Relaxed structures from a DFT study of the aqueous equilibrium [Mn(H2PO4)(H2O)5]⁺ ⇌ [Mn(HPO4)(H2O)5] + H⁺; ligand, in any protonation state: phosphate

They can include metastable forms and fragments. Learned potentials proposed many of the starting structures.

A dissolved species (12 H, 1 Mn, 9 O and 1 P atoms, charge +1, sextet), relaxed in B3LYP-D4 in a continuum of water:
23
pbc="F F F"
Mn 0.347 0.707 -0.206
O 0.655 -1.227 0.639
P -0.417 -2.108 1.231
O 0.23 -3.394 1.922
O -1.213 -2.664 -0.06
O -1.353 -1.497 2.221
O -0.181 2.603 -1.235
O -1.198 1.103 1.365
O -1.133 -0.232 -1.619
O 1.78 1.779 1.106
O 2.06 0.329 -1.573
H -1.98 0.229 -1.726
H -0.295 2.577 -2.199
H -2.044 1.456 1.046
H 2.569 2.163 0.692
H 2.175 -0.591 -1.863
H 0.387 3.371 -1.061
H -2.018 -3.169 0.149
H 1.429 2.47 1.692
H -1.363 -1.13 -1.306
H -1.41 0.238 1.798
H 2.098 0.862 -2.384
H 0.876 -3.872 1.372

A dissolved species (10 H, 1 Mn, 8 O and 1 P atoms, charge +1, sextet), relaxed in B3LYP-D4 in a continuum of water:
20
pbc="F F F"
Mn -0.608 -0.359 -0.768
O 1.349 -0.561 -0.028
P 1.788 -0.089 1.337
O 1.83 1.52 1.206
O 3.308 -0.554 1.482
O 0.96 -0.496 2.513
O -0.309 1.8 -0.717
O -0.196 -1.614 -2.466
O -1.354 -1.051 1.154
O -2.657 -0.186 -1.493
H 1.869 1.995 2.054
H 3.686 -0.431 2.37
H 0.372 2.042 -0.057
H -1.072 2.375 -0.548
H -0.766 -1.58 -3.251
H 0.715 -1.687 -2.795
H -2.173 -0.664 1.5
H -0.654 -0.898 1.839
H -3.291 0.294 -0.936
H -2.799 0.145 -2.395

A dissolved species (12 H, 1 Mn, 9 O and 1 P atoms, charge +1, sextet), relaxed in B3LYP-D4 in a continuum of water:
23
pbc="F F F"
Mn 0.412 0.675 -0.197
O 0.51 -1.212 0.786
P -0.669 -2.012 1.281
O -0.175 -3.278 2.12
O -1.319 -2.612 -0.071
O -1.694 -1.305 2.106
O 0.153 2.676 -1.121
O -1.303 1.232 1.136
O -0.91 -0.297 -1.736
O 1.871 1.526 1.248
O 2.105 0.265 -1.581
H -1.697 0.203 -2.004
H 0.366 2.761 -2.064
H -2.087 1.599 0.698
H 2.328 2.345 0.996
H 2.853 0.884 -1.579
H -0.705 3.116 -1.009
H -2.168 -3.069 0.057
H 2.566 0.93 1.568
H -1.244 -1.152 -1.396
H -1.608 0.406 1.589
H 1.892 0.118 -2.517
H 0.524 -3.802 1.691

A dissolved species (12 H, 1 Mn, 9 O and 1 P atoms, charge +1, sextet), relaxed in B3LYP-D4 in a continuum of water:
23
pbc="F F F"
Mn -0.376 0.289 -0.647
O 0.136 0.579 1.402
P 1.354 0.012 2.089
O 1.468 0.571 3.581
O 1.013 -1.56 2.237
O 2.682 0.217 1.437
O -0.246 -1.939 -0.334
O 1.8 0.39 -1.153
O -0.487 2.452 -1.146
O -2.537 0.381 -0.131
O -0.855 -0.206 -2.759
H 0.645 0.524 4.098
H 1.752 -2.104 2.561
H -1.082 -2.428 -0.394
H 0.103 -2.122 0.562
H 2.133 -0.318 -1.726
H 2.313 0.323 -0.309
H -1.359 2.818 -1.363
H 0.111 2.777 -1.838
H -3.154 -0.065 -0.733
H -2.779 0.078 0.759
H -1.412 0.418 -3.252
H -1.222 -1.086 -2.945

A dissolved species (12 H, 1 Mn, 9 O and 1 P atoms, charge +1, sextet), relaxed in B3LYP-D4 in a continuum of water:
23
pbc="F F F"
Mn 0.658 0.102 -0.457
O -1.45 0.368 -0.281
P -2.379 -0.491 0.54
O -3.897 -0.041 0.327
O -2.32 -1.969 0.339
O -2.019 -0.093 2.065
O 0.914 2.301 -0.676
O 0.826 0.144 1.789
O 0.691 -0.032 -2.672
O 0.317 -2.109 -0.424
O 2.858 -0.202 -0.422
H -4.053 0.915 0.419
H -0.619 -2.274 -0.144
H -2.46 -0.635 2.741
H 0.227 2.852 -0.267
H 1.758 2.682 -0.382
H 1.273 0.918 2.168
H -0.071 0.138 2.179
H 1.117 0.69 -3.162
H 1.036 -0.851 -3.064
H 0.871 -2.615 0.191
H 3.376 0.118 -1.177
H 3.345 0.084 0.368

A dissolved species (14 H, 1 Mn, 10 O and 1 P atoms, charge +1, sextet), relaxed in B3LYP-D4 in a continuum of water:
26
pbc="F F F"
Mn 0.22 -0.515 -0.443
O 0.663 1.523 -0.639
P 0.317 2.733 0.198
O 0.551 2.395 1.743
O 0.976 4.03 -0.103
O -1.296 2.836 0.043
O 1.798 -1.286 -1.913
O -0.828 -0.625 -2.494
O -0.296 -2.597 0.066
O -2.077 0.151 -0.231
O 2.267 -0.658 0.712
O -0.222 -0.197 1.966
H 0.265 1.472 1.971
H -1.701 3.578 0.524
H 2.588 -1.629 -1.466
H 1.566 -1.946 -2.585
H -1.772 -0.542 -2.28
H -0.746 -1.428 -3.03
H -0.59 -3.168 -0.662
H -0.957 -2.711 0.768
H -2.609 -0.244 0.476
H -2.066 1.113 -0.049
H 2.415 0.143 1.24
H 2.342 -1.39 1.344
H 0.325 -0.736 2.558
H -1.132 -0.302 2.284

A dissolved species with 12 outer waters (36 H, 1 Mn, 21 O and 1 P atoms, charge +1, sextet), relaxed in B3LYP-D4 in a continuum of water:
59
pbc="F F F"
Mn -0.665 0.702 -0.307
O -0.204 -1.264 0.423
P -1.015 -2.267 1.23
O -0.048 -3.23 2.026
O -1.763 -3.262 0.237
O -1.988 -1.65 2.201
O -1.245 2.77 -0.989
O -2.438 0.766 1.071
O -1.969 -0.215 -1.928
O 0.539 1.748 1.243
O 0.92 0.62 -1.847
H -2.372 0.51 -2.47
H -0.461 3.231 -1.397
H -3.302 0.822 0.636
H 1.301 2.254 0.864
H 1.86 0.616 -1.552
H -1.438 3.287 -0.17
H -2.547 -2.847 -0.26
H 0.918 1.203 1.98
H -1.373 -0.738 -2.515
H -2.436 -0.094 1.564
H 0.789 -0.201 -2.375
H 0.757 -3.546 1.517
O 0.05 -1.647 -3.109
H 0.205 -2.489 -2.603
H 0.165 -1.868 -4.046
O 1.581 0.211 3.242
H 0.774 -0.12 3.72
H 2.097 0.701 3.9
O 0.333 -3.914 -1.633
H 1.055 -3.896 -0.969
H -0.475 -3.831 -1.088
O -3.036 2.054 -2.943
H -2.453 2.493 -2.279
H -2.732 2.38 -3.804
O -1.327 3.811 1.564
H -0.625 3.13 1.666
H -0.875 4.66 1.682
O -0.741 -0.587 4.38
H -1.234 -0.992 3.622
H -0.658 -1.298 5.034
O 2.458 -1.148 0.973
H 1.514 -1.169 0.676
H 2.377 -0.755 1.87
O 2.599 3.036 0.013
H 3.232 3.578 0.506
H 3.086 2.224 -0.275
O 0.957 3.958 -1.989
H 0.913 4.926 -1.978
H 1.617 3.719 -1.294
O 2.108 -3.814 0.598
H 2.507 -2.927 0.768
H 2.748 -4.475 0.904
O 3.447 0.61 -0.781
H 3.208 -0.076 -0.099
H 4.243 0.296 -1.235
O -3.704 -2.074 -1.008
H -4.071 -2.574 -1.753
H -3.161 -1.349 -1.414

A dissolved species (11 H, 1 Mn, 9 O and 1 P atoms, sextet), relaxed in B3LYP-D4 in a continuum of water:
22
pbc="F F F"
Mn -0.538 -0.381 0.008
O 0.09 1.482 0.707
P 1.348 2.254 0.258
O 1.516 2.203 -1.254
O 1.471 3.609 0.901
O 2.621 1.327 0.793
O 0.046 0.202 -2.062
O -1.265 -0.993 2.035
O 1.522 -1.199 0.462
O -1.074 -2.46 -0.636
O -2.641 0.187 -0.544
H -1.404 -2.554 -1.544
H 0.664 0.983 -1.882
H -2.106 -1.475 2.088
H -3.208 0.465 0.193
H 1.939 -1.72 -0.242
H -0.376 -3.128 -0.548
H 2.775 1.433 1.746
H 0.57 -0.45 -2.551
H -2.71 0.9 -1.2
H 2.097 -0.407 0.583
H -1.337 -0.278 2.689

A dissolved species (9 H, 1 Mn, 8 O and 1 P atoms, sextet), relaxed in B3LYP-D4 in a continuum of water:
19
pbc="F F F"
Mn 0.51 -0.657 0.017
O -0.462 0.576 -1.329
P -1.297 1.766 -0.797
O -0.392 2.776 -0.104
O -2.476 1.281 0.03
O -1.975 2.482 -2.091
O 1.461 1.132 0.835
O -1.411 -0.945 1.017
O 1.271 -1.968 -1.533
O 1.642 -1.904 1.422
H -1.325 2.915 -2.668
H 0.842 1.882 0.571
H 1.578 1.192 1.796
H -1.954 -0.14 0.755
H -1.42 -0.986 1.986
H 0.775 -2.026 -2.366
H 1.539 -2.877 -1.317
H 1.631 -1.64 2.357
H 1.464 -2.859 1.42

A dissolved species (9 H, 1 Mn, 8 O and 1 P atoms, sextet), relaxed in B3LYP-D4 in a continuum of water:
19
pbc="F F F"
Mn 0.562 0.046 0.571
O -0.392 1.033 -0.977
P -1.284 0.22 -1.947
O -2.468 -0.379 -1.198
O -0.458 -0.772 -2.747
O -1.85 1.267 -3.057
O 1.639 1.82 1.203
O -1.348 -0.854 1.155
O 1.408 -1.301 -0.924
O 1.531 -1.044 2.212
H -2.47 1.915 -2.685
H 1.842 1.949 2.144
H 1.333 2.681 0.874
H -1.932 -0.71 0.347
H -1.815 -0.466 1.911
H 0.784 -1.236 -1.71
H 1.477 -2.242 -0.699
H 1.024 -1.164 3.032
H 2.417 -0.763 2.492

A dissolved species (9 H, 1 Mn, 8 O and 1 P atoms, sextet), relaxed in B3LYP-D4 in a continuum of water:
19
pbc="F F F"
Mn 0.105 0.364 -0.256
O -1.027 0.533 1.634
P -0.136 -0.498 2.346
O 1.091 -0.686 1.43
O 0.155 -0.278 3.8
O -1.037 -1.875 2.192
O 1.181 2.288 0.026
O 1.628 -0.221 -1.755
O -1.142 -1.501 -0.651
O -1.238 1.368 -1.692
H -0.626 -2.647 2.614
H 0.838 2.853 0.736
H 1.283 2.871 -0.744
H 1.306 -0.434 -2.647
H 2.195 -0.969 -1.503
H -0.723 -2.165 -1.221
H -1.241 -1.933 0.224
H -1.715 0.811 -2.328
H -0.898 2.12 -2.203

A dissolved species (11 H, 1 Mn, 9 O and 1 P atoms, sextet), relaxed in B3LYP-D4 in a continuum of water:
22
pbc="F F F"
Mn 0.528 0.115 -0.172
O -2.518 0.911 1.604
P -2.501 -0.59 1.343
O -0.834 -0.89 1.314
O -3.067 -1.451 2.441
O -2.968 -0.964 -0.064
O -1.02 -0.344 -1.666
O 1.435 -1.875 -0.57
O 1.657 1.203 -1.741
O 2.155 0.34 1.319
O -0.386 1.962 0.57
H -0.634 -1.839 1.373
H -1.269 0.387 -2.251
H -1.855 -0.582 -1.138
H 1.14 -2.321 -1.38
H 2.403 -1.947 -0.572
H 2.535 1.536 -1.496
H 1.784 0.742 -2.587
H 2.227 1.209 1.744
H 3.059 0.104 1.055
H -1.268 1.673 0.981
H -0.603 2.62 -0.108

A dissolved species (9 H, 1 Mn, 8 O and 1 P atoms, sextet), relaxed in B3LYP-D4 in a continuum of water:
19
pbc="F F F"
Mn -0.061 -0.234 0.156
O 0.696 1.731 0.728
P 1.443 1.957 -0.606
O 0.68 3.172 -1.393
O 2.865 2.423 -0.495
O 1.204 0.663 -1.412
O -0.546 -2.041 -1.041
O -1.239 -0.846 1.932
O 1.625 -1.306 1.185
O -1.961 0.676 -0.626
H 2.468 -0.825 1.159
H -2.731 0.092 -0.718
H -0.93 -1.612 2.442
H -0.671 -2.873 -0.556
H 1.83 -2.195 0.852
H -2.197 -0.965 1.832
H -0.262 2.986 -1.54
H 0.068 -2.254 -1.763
H -2.283 1.45 -0.138

A dissolved species (7 H, 1 Mn, 7 O and 1 P atoms, sextet), relaxed in B3LYP-D4 in a continuum of water:
16
pbc="F F F"
Mn -0.372 0.141 0.04
O 0.964 -1.096 1.212
P 1.16 -2.124 0.072
O 0.261 -1.582 -1.067
O 0.981 -3.567 0.433
O 2.708 -2.016 -0.431
O -1.706 0.866 -1.529
O 0.891 1.893 0.017
O -1.991 0.23 1.466
H -2.648 0.943 1.408
H -1.415 0.748 -2.448
H 0.506 2.772 -0.135
H -2.046 1.774 -1.477
H 2.954 -1.117 -0.708
H -1.783 0.134 2.41
H 1.534 2.002 0.737

A dissolved species (9 H, 1 Mn, 8 O and 1 P atoms, sextet), relaxed in B3LYP-D4 in a continuum of water:
19
pbc="F F F"
Mn -0.092 -0.347 0.16
O 1.085 1.005 1.273
P 1.521 2.072 0.243
O 1.505 1.071 -1.096
O 0.427 3.1 -0.013
O 2.905 2.617 0.444
O -1.485 -1.206 1.613
O -1.523 1.3 -0.351
O -0.683 -1.327 -1.713
O 1.347 -2 0.393
H 1.369 1.535 -1.938
H -1.54 -2.174 1.676
H -2.404 -0.892 1.597
H -2.271 1.397 0.258
H -0.958 2.12 -0.233
H -1.561 -1.111 -2.065
H -0.602 -2.292 -1.78
H 1.936 -1.952 1.163
H 1.024 -2.916 0.368

A dissolved species (11 H, 1 Mn, 9 O and 1 P atoms, sextet), relaxed in B3LYP-D4 in a continuum of water:
22
pbc="F F F"
Mn 0.598 -0.23 -0.015
O -0.553 1.487 0.325
P -2.086 1.462 0.139
O -2.641 2.928 0.587
O -2.444 1.24 -1.326
O -2.75 0.499 1.11
O -0.504 -0.472 -1.958
O 2.251 0.768 -1.145
O 1.663 -2.178 -0.3
O 1.854 0.106 1.812
O -0.932 -1.448 1.116
H -2.355 3.639 -0.008
H -1.692 -0.805 1.239
H -1.303 0.13 -1.866
H -0.855 -1.357 -2.14
H 2.283 0.602 -2.101
H 3.157 0.623 -0.827
H 2.24 -2.243 -1.078
H 1.099 -2.968 -0.332
H 1.419 0.614 2.515
H 2.204 -0.687 2.249
H -0.655 -1.71 2.007

A dissolved species (9 H, 1 Mn, 8 O and 1 P atoms, sextet), relaxed in B3LYP-D4 in a continuum of water:
19
pbc="F F F"
Mn -0.195 -0.153 -0.802
O 0.015 -1.157 0.994
P 0.633 -0.416 2.205
O 0.702 -1.486 3.428
O 2.083 -0.049 1.939
O -0.263 0.742 2.626
O -1.099 -1.846 -1.807
O 1.942 0.299 -0.697
O -1.309 1.379 0.28
O -0.292 0.894 -2.73
H -0.175 -1.73 3.767
H -1.673 -1.712 -2.579
H -1.539 -2.516 -1.259
H 2.243 1.173 -0.992
H 2.169 0.229 0.279
H -1.179 2.307 0.032
H -0.996 1.284 1.233
H 0.094 1.785 -2.756
H -1.158 0.974 -3.162

A dissolved species (9 H, 1 Mn, 8 O and 1 P atoms, sextet), relaxed in B3LYP-D4 in a continuum of water:
19
pbc="F F F"
Mn 0.573 0.047 0.572
O -0.39 1.041 -0.967
P -1.275 0.233 -1.946
O -2.455 -0.383 -1.206
O -0.44 -0.746 -2.755
O -1.845 1.287 -3.046
O 1.681 1.813 1.173
O -1.33 -0.885 1.137
O 1.411 -1.299 -0.927
O 1.527 -1.005 2.242
H -2.468 1.929 -2.668
H 1.88 1.961 2.112
H 1.383 2.669 0.825
H -1.915 -0.732 0.331
H -1.799 -0.511 1.899
H 0.792 -1.224 -1.716
H 1.473 -2.241 -0.709
H 0.946 -1.381 2.924
H 2.251 -0.572 2.724

A dissolved species with 12 outer waters (35 H, 1 Mn, 21 O and 1 P atoms, sextet), relaxed in B3LYP-D4 in a continuum of water:
58
pbc="F F F"
Mn -0.2 -0.653 -0.39
O 0.252 1.279 0.377
P 1.44 2.192 0.016
O 1.587 2.328 -1.493
O 1.374 3.506 0.78
O 2.78 1.402 0.489
O 0.272 0.14 -2.425
O -0.691 -1.427 1.642
O 1.933 -1.238 -0.003
O -0.527 -2.675 -1.329
O -2.349 -0.073 -0.677
H -1.497 -2.786 -1.455
H 0.867 0.916 -2.266
H -1.434 -2.073 1.684
H -2.762 0.286 0.153
H 2.451 -1.708 -0.704
H -0.276 -3.4 -0.697
H 2.87 1.362 1.486
H 0.743 -0.512 -2.981
H -2.465 0.637 -1.366
H 2.415 -0.401 0.17
H -0.889 -0.701 2.266
O -2.544 -3.416 1.371
H -3.248 -3.695 1.975
H -2.978 -3.193 0.513
O -0.536 3.547 -2.646
H 0.269 3.123 -2.245
H -0.282 3.769 -3.554
O 1.084 -2.31 -3.506
H 0.853 -2.771 -4.326
H 0.427 -2.595 -2.826
O 2.959 1.343 3.158
H 2.245 1.986 3.398
H 2.656 0.489 3.503
O 3.326 -2.496 -1.98
H 3.527 -3.419 -1.766
H 2.591 -2.536 -2.639
O 0.947 3.188 3.426
H 1.126 4.013 3.901
H 1.055 3.399 2.458
O -2.684 1.87 -2.511
H -2.797 1.484 -3.392
H -1.889 2.459 -2.589
O -3.407 0.944 1.605
H -3.92 0.285 2.098
H -2.586 1.086 2.139
O -0.943 1.173 2.729
H -0.522 1.838 3.305
H -0.466 1.289 1.86
O -0.173 -4.608 0.541
H 0.529 -4.387 1.173
H -1.006 -4.317 0.977
O -3.262 -2.568 -1.128
H -4.029 -2.691 -1.706
H -3.117 -1.591 -1.041
O 3.724 4.693 1.478
H 4.295 3.966 1.766
H 2.882 4.249 1.203
